Relaxed crystal structures

Ti2Mn4Al3 (I4/mmm), relaxed in r2SCAN:
{"group": "I4/mmm", "cell": {"a": 3.185, "c": 26.098}, "sites": [["Al", "2a", 0, 0, 0], ["Mn", "4e", 0, 0, 0.4442], ["Ti", "4e", 0, 0, 0.1108], ["Mn", "4e", 0, 0, 0.3334], ["Al", "4e", 0, 0, 0.2201]]}
